Relaxed structures from a DFT study of a vacancy of Se beside a vacancy of Se across the layer in free-standing monolayer 2H-WSe2

They can include metastable forms and reference structures, such as a clean host or a free molecule. Learned potentials proposed many of the starting structures, and made any amorphous part.

A slab (Se70W36, charge -1, net moment 1 μB), relaxed in HSE06:
106
Lattice="19.7233 0 0 -9.8616 17.0809 0 0 0 19" pbc="T T F"
Se 3.196 1.905 7.832
Se 6.547 1.902 7.842
Se 9.862 1.9 7.844
Se 13.176 1.902 7.842
Se 16.527 1.905 7.832
Se 4.916 4.734 7.84
Se 8.213 4.744 7.841
Se 11.51 4.744 7.842
Se 14.807 4.734 7.84
Se -3.271 7.547 7.844
Se 0 7.534 7.845
Se 3.271 7.547 7.843
Se 6.569 7.592 7.843
Se 9.862 7.6 7.842
Se 13.154 7.592 7.843
Se -4.935 10.438 7.846
Se -1.644 10.417 7.844
Se 1.644 10.417 7.844
Se 4.935 10.438 7.845
Se 8.22 10.459 7.843
Se 11.504 10.459 7.843
Se -6.601 13.33 7.844
Se -3.296 13.286 7.844
Se 0 13.278 7.843
Se 3.296 13.286 7.844
Se 6.601 13.33 7.844
Se 9.862 13.333 7.843
Se -4.951 16.147 7.838
Se -1.65 16.135 7.843
Se 1.65 16.135 7.843
Se 4.951 16.147 7.838
Se -1.597 4.596 7.862
Se 1.597 4.596 7.862
Se -8.295 16.271 7.851
Se 8.295 16.271 7.851
W 3.267 0.035 9.5
W 6.559 0.004 9.5
W 9.862 0.001 9.5
W 13.164 0.004 9.5
W 16.455 0.035 9.5
W 0 0.334 9.5
W -1.484 2.64 9.5
W 1.485 2.641 9.5
W 4.891 2.845 9.5
W 8.206 2.845 9.5
W 11.517 2.845 9.5
W 14.832 2.845 9.5
W 0 5.617 9.5
W 3.265 5.637 9.5
W 16.459 5.637 9.5
W 6.566 5.689 9.5
W 9.862 5.696 9.5
W 13.157 5.69 9.5
W -4.918 8.527 9.5
W -1.636 8.507 9.5
W 1.636 8.507 9.5
W 4.918 8.527 9.5
W 8.216 8.551 9.5
W 11.507 8.551 9.5
W -6.58 11.414 9.5
W -3.287 11.382 9.5
W 0 11.374 9.5
W 3.287 11.382 9.5
W 6.58 11.414 9.5
W 9.862 11.419 9.5
W -1.646 14.233 9.5
W 1.647 14.232 9.5
W -8.245 14.306 9.5
W -4.942 14.252 9.5
W 4.942 14.252 9.5
W 8.246 14.306 9.5
Se -1.597 4.596 11.138
Se 1.597 4.596 11.138
Se -8.295 16.271 11.149
Se 8.295 16.271 11.149
Se 3.196 1.905 11.168
Se 6.547 1.902 11.158
Se 9.862 1.9 11.157
Se 13.176 1.902 11.158
Se 16.528 1.905 11.168
Se 4.916 4.734 11.16
Se 8.213 4.744 11.159
Se 11.51 4.744 11.159
Se 14.807 4.734 11.16
Se -3.271 7.547 11.157
Se 0 7.534 11.155
Se 3.271 7.547 11.157
Se 6.569 7.592 11.158
Se 9.862 7.6 11.158
Se 13.154 7.592 11.158
Se -4.935 10.438 11.155
Se -1.643 10.417 11.156
Se 1.644 10.417 11.156
Se 4.935 10.438 11.155
Se 8.22 10.459 11.157
Se 11.504 10.459 11.157
Se -6.601 13.33 11.156
Se -3.296 13.286 11.156
Se 0 13.278 11.158
Se 3.296 13.286 11.156
Se 6.601 13.33 11.156
Se 9.862 13.333 11.157
Se -4.951 16.147 11.162
Se -1.65 16.135 11.157
Se 1.65 16.134 11.157
Se 4.95 16.146 11.162

A slab (Se70W36), relaxed in rev-vdW-DF2:
106
Lattice="19.8263 0 0 -9.9132 17.1701 0 0 0 19" pbc="T T F"
Se 3.162 1.925 7.831
Se 6.567 1.913 7.821
Se 9.913 1.911 7.825
Se 13.26 1.913 7.822
Se 16.664 1.925 7.831
Se -1.597 4.637 7.831
Se 1.596 4.636 7.831
Se 4.935 4.756 7.82
Se 8.253 4.765 7.822
Se 11.573 4.765 7.822
Se 14.892 4.756 7.821
Se -3.289 7.591 7.822
Se 0 7.589 7.823
Se 3.288 7.591 7.821
Se 6.602 7.626 7.821
Se 9.913 7.631 7.821
Se 13.225 7.626 7.822
Se -4.96 10.49 7.825
Se -1.653 10.478 7.824
Se 1.653 10.478 7.824
Se 4.96 10.49 7.825
Se 8.261 10.501 7.822
Se 11.565 10.501 7.822
Se -6.635 13.387 7.822
Se -3.317 13.36 7.824
Se 0 13.354 7.823
Se 3.317 13.36 7.824
Se 6.635 13.387 7.822
Se 9.913 13.379 7.821
Se -4.993 16.236 7.823
Se -1.664 16.224 7.824
Se 1.664 16.224 7.824
Se 4.993 16.236 7.823
Se -8.348 16.33 7.831
Se 8.348 16.33 7.831
W 3.25 0.031 9.5
W 6.583 0.008 9.5
W 9.913 0.003 9.5
W 13.243 0.008 9.501
W 16.577 0.031 9.501
W 0 0.287 9.5
W -1.403 2.717 9.5
W 1.403 2.717 9.5
W 4.897 2.859 9.5
W 8.241 2.857 9.5
W 11.585 2.857 9.501
W 14.93 2.858 9.501
W -3.272 5.672 9.5
W 0 5.66 9.5
W 3.272 5.672 9.5
W 6.595 5.715 9.5
W 9.913 5.72 9.5
W 13.231 5.715 9.501
W -4.943 8.57 9.5
W -1.647 8.558 9.5
W 1.647 8.558 9.5
W 4.943 8.57 9.5
W 8.258 8.586 9.5
W 11.568 8.586 9.5
W -3.307 11.444 9.5
W 0 11.439 9.5
W 3.307 11.444 9.5
W -6.615 11.465 9.5
W 6.615 11.465 9.5
W 9.913 11.462 9.5
W -4.977 14.325 9.5
W -1.659 14.311 9.5
W 1.659 14.311 9.5
W 4.977 14.325 9.501
W -8.289 14.361 9.5
W 8.289 14.361 9.5
Se 3.162 1.925 11.169
Se 6.567 1.913 11.178
Se 9.913 1.911 11.176
Se 13.26 1.913 11.179
Se 16.664 1.925 11.17
Se -1.596 4.637 11.169
Se 1.597 4.637 11.169
Se 4.934 4.756 11.179
Se 8.253 4.765 11.178
Se 11.573 4.765 11.179
Se 14.892 4.756 11.18
Se -3.288 7.591 11.178
Se 0 7.589 11.177
Se 3.288 7.591 11.178
Se 6.601 7.626 11.178
Se 9.913 7.631 11.18
Se 13.225 7.626 11.179
Se -4.96 10.49 11.175
Se -1.653 10.478 11.176
Se 1.653 10.478 11.176
Se 4.96 10.49 11.175
Se 8.261 10.501 11.179
Se 11.565 10.501 11.179
Se -6.635 13.387 11.178
Se -3.317 13.36 11.176
Se 0 13.354 11.177
Se 3.317 13.36 11.176
Se 6.635 13.387 11.179
Se 9.913 13.379 11.18
Se -4.993 16.236 11.177
Se -1.664 16.224 11.176
Se 1.664 16.224 11.177
Se 4.993 16.236 11.178
Se -8.348 16.33 11.169
Se 8.348 16.33 11.169

A slab (Se70W36, charge -1, net moment 1 μB), relaxed in rev-vdW-DF2:
106
Lattice="19.8263 0 0 -9.9132 17.1701 0 0 0 19" pbc="T T F"
Se 3.21 1.914 7.813
Se 6.58 1.91 7.821
Se 9.913 1.909 7.824
Se 13.246 1.91 7.821
Se 16.617 1.916 7.814
Se -1.606 4.618 7.842
Se 1.604 4.616 7.842
Se 4.94 4.756 7.822
Se 8.255 4.767 7.822
Se 11.57 4.767 7.822
Se 14.886 4.757 7.821
Se -3.288 7.587 7.822
Se 0 7.571 7.827
Se 3.287 7.586 7.822
Se 6.602 7.63 7.823
Se 9.913 7.637 7.823
Se 13.223 7.631 7.823
Se -4.96 10.491 7.826
Se -1.652 10.471 7.823
Se 1.652 10.471 7.823
Se 4.96 10.491 7.826
Se 8.262 10.512 7.824
Se 11.564 10.513 7.823
Se 0 13.347 7.823
Se -6.633 13.397 7.823
Se -3.312 13.354 7.823
Se 3.313 13.354 7.823
Se 6.634 13.398 7.823
Se 9.913 13.403 7.826
Se -4.977 16.229 7.818
Se -1.659 16.218 7.823
Se 1.66 16.218 7.823
Se 4.979 16.23 7.818
Se -8.338 16.353 7.832
Se 8.341 16.355 7.833
W 3.286 0.035 9.5
W 6.593 0.003 9.5
W 9.914 -0.001 9.5
W 13.235 0.003 9.5
W 16.542 0.037 9.5
W 0.005 0.347 9.5
W 1.484 2.649 9.5
W -1.484 2.655 9.5
W 4.917 2.855 9.5
W 8.247 2.857 9.5
W 11.579 2.857 9.5
W 14.909 2.856 9.5
W -0.001 5.642 9.5
W 3.277 5.667 9.5
W 6.599 5.717 9.5
W 9.913 5.723 9.5
W 13.226 5.718 9.5
W 16.548 5.668 9.5
W -4.942 8.57 9.5
W -1.645 8.552 9.5
W 1.645 8.552 9.5
W 4.941 8.57 9.5
W 8.258 8.594 9.5
W 11.568 8.594 9.5
W -3.303 11.44 9.5
W 0 11.432 9.5
W 3.303 11.441 9.5
W -6.613 11.473 9.5
W 6.613 11.473 9.5
W 9.913 11.477 9.5
W -4.967 14.324 9.5
W -1.655 14.306 9.5
W 1.656 14.306 9.5
W 4.968 14.325 9.5
W -8.282 14.381 9.5
W 8.283 14.381 9.5
Se 3.209 1.914 11.187
Se 6.58 1.909 11.179
Se 9.913 1.909 11.175
Se 13.246 1.91 11.179
Se 16.617 1.916 11.186
Se -1.606 4.618 11.158
Se 1.604 4.616 11.157
Se 4.939 4.756 11.178
Se 8.255 4.767 11.178
Se 11.57 4.767 11.178
Se 14.886 4.757 11.178
Se -3.288 7.587 11.177
Se 0 7.571 11.173
Se 3.287 7.586 11.177
Se 6.602 7.63 11.177
Se 9.913 7.638 11.177
Se 13.223 7.631 11.177
Se -4.96 10.491 11.174
Se -1.652 10.471 11.176
Se 1.652 10.471 11.176
Se 4.96 10.491 11.174
Se 8.262 10.513 11.176
Se 11.564 10.513 11.176
Se 0 13.347 11.177
Se -6.633 13.397 11.177
Se -3.312 13.354 11.176
Se 3.313 13.354 11.176
Se 6.634 13.398 11.177
Se 9.913 13.403 11.174
Se -4.977 16.229 11.182
Se -1.659 16.218 11.177
Se 1.66 16.218 11.177
Se 4.979 16.23 11.181
Se -8.338 16.353 11.168
Se 8.341 16.355 11.166

A slab (Se70W36, charge -2), relaxed in rev-vdW-DF2:
106
Lattice="19.8263 0 0 -9.9132 17.1701 0 0 0 19" pbc="T T F"
Se 3.256 1.908 7.796
Se 6.595 1.905 7.819
Se 9.913 1.907 7.825
Se 13.231 1.905 7.819
Se 16.57 1.906 7.795
Se 4.948 4.758 7.823
Se 8.258 4.77 7.822
Se 11.568 4.77 7.822
Se 14.88 4.757 7.823
Se -3.286 7.58 7.822
Se 0 7.556 7.827
Se 3.287 7.58 7.822
Se 6.604 7.636 7.825
Se 9.913 7.646 7.825
Se 13.223 7.636 7.825
Se -4.959 10.492 7.828
Se -1.65 10.461 7.823
Se 1.651 10.461 7.823
Se 4.959 10.491 7.828
Se 8.263 10.526 7.826
Se 11.564 10.526 7.826
Se -3.307 13.347 7.822
Se 0 13.338 7.823
Se 3.306 13.347 7.822
Se -6.63 13.408 7.823
Se 6.629 13.406 7.822
Se 9.914 13.432 7.834
Se -4.961 16.223 7.812
Se -1.655 16.211 7.822
Se 1.654 16.211 7.822
Se 4.96 16.222 7.813
Se -8.328 16.38 7.839
Se 8.322 16.374 7.834
Se -1.611 4.593 7.856
Se 1.612 4.592 7.858
W 3.332 0.048 9.5
W 16.497 0.044 9.5
W -0.014 0.401 9.5
W 1.549 2.589 9.5
W 18.276 2.588 9.5
W 4.939 2.854 9.5
W 8.252 2.857 9.5
W 11.575 2.857 9.5
W 14.888 2.852 9.5
W 0 5.632 9.5
W 3.284 5.663 9.5
W 6.605 5.721 9.5
W 9.913 5.728 9.5
W 13.222 5.721 9.5
W 16.544 5.663 9.5
W -1.643 8.544 9.5
W 1.643 8.544 9.5
W -4.938 8.569 9.5
W 4.939 8.569 9.5
W 8.258 8.604 9.5
W 11.569 8.604 9.5
W -3.299 11.435 9.5
W 0 11.424 9.5
W 3.299 11.435 9.5
W -6.609 11.482 9.5
W 6.609 11.481 9.5
W 9.913 11.495 9.5
W -4.956 14.322 9.5
W -1.651 14.299 9.5
W 1.651 14.299 9.5
W 4.956 14.321 9.5
W -8.268 14.404 9.5
W 8.267 14.402 9.5
W -3.31 17.165 9.5
W 0 17.164 9.5
W 3.31 17.166 9.5
Se -1.611 4.593 11.144
Se 1.612 4.592 11.143
Se 3.256 1.908 11.204
Se 6.595 1.905 11.181
Se 9.913 1.907 11.175
Se 13.231 1.905 11.181
Se 16.57 1.906 11.205
Se 4.948 4.758 11.178
Se 8.259 4.77 11.178
Se 11.568 4.77 11.178
Se 14.88 4.757 11.177
Se -3.286 7.58 11.178
Se 0 7.556 11.173
Se 3.287 7.58 11.178
Se 6.604 7.636 11.175
Se 9.913 7.646 11.175
Se 13.223 7.636 11.175
Se -4.959 10.492 11.172
Se -1.65 10.461 11.177
Se 1.651 10.461 11.177
Se 4.959 10.491 11.172
Se 8.263 10.526 11.174
Se 11.564 10.526 11.174
Se -3.306 13.347 11.178
Se 0 13.338 11.177
Se 3.306 13.347 11.178
Se -6.63 13.408 11.178
Se 6.629 13.406 11.178
Se 9.913 13.432 11.167
Se -4.961 16.223 11.188
Se -1.655 16.211 11.178
Se 1.654 16.211 11.178
Se 4.96 16.222 11.187
Se -8.328 16.38 11.161
Se 8.322 16.374 11.166
